Relaxed structures: Fm-3m Pt(111) on P4/mmm FePt(101)

2 cells of Pt(111) on 1 of FePt(101), with [10-1] along [010]; the film is strained by −2.0% and −4.5% in the plane and +4.4% along its normal. The learned potential PET-MAD placed the film on the substrate, for up to three pairs of terminations. DFT then relaxed up to 6 Å on each side of the interface, with the rest of the substrate held and the rest of the film rigid, and the same atoms of each slab alone.

The interface (Fe6Pt18), relaxed in r2SCAN+rVV10:
24
Lattice="2.7272 0 0 0 4.6038 0 0 0 38.4" pbc="T T F"
Fe 0 1.13 6.671
Pt 1.364 3.432 6.671
Pt 1.364 0.444 8.868
Fe 0 2.746 8.868
Pt 1.364 2.059 11.066
Fe 0 4.361 11.066
Pt 1.365 3.698 13.246
Fe 0.001 1.397 13.275
Fe 0.002 2.978 15.426
Pt 1.366 0.673 15.461
Pt 1.367 2.357 17.593
Fe 0.004 0.021 17.673
Pt 1.367 0.776 19.848
Pt 0.003 3.092 19.902
Pt 1.375 3.813 22.239
Pt 0.012 1.508 22.264
Pt 1.399 2.252 24.614
Pt 0.036 4.553 24.605
Pt 1.421 0.753 26.957
Pt 0.057 3.055 26.957
Pt 0.058 1.525 29.314
Pt 1.421 3.827 29.314
Pt 0.057 0.001 31.718
Pt 1.42 2.303 31.718

The strained slab of Fm-3m Pt(111) alone (Pt12), relaxed in r2SCAN+rVV10:
12
Lattice="2.7272 0 0 0 4.6038 0 0 0 25.6" pbc="T T F"
Pt 1.353 2.124 6.871
Pt 2.716 4.426 6.871
Pt 1.753 0.832 9.268
Pt 0.39 3.134 9.268
Pt 0.962 1.945 11.636
Pt 2.325 4.247 11.636
Pt 1.444 0.71 14.017
Pt 0.081 3.012 14.017
Pt 0.081 1.482 16.374
Pt 1.445 3.784 16.374
Pt 1.444 2.26 18.778
Pt 0.08 4.562 18.778
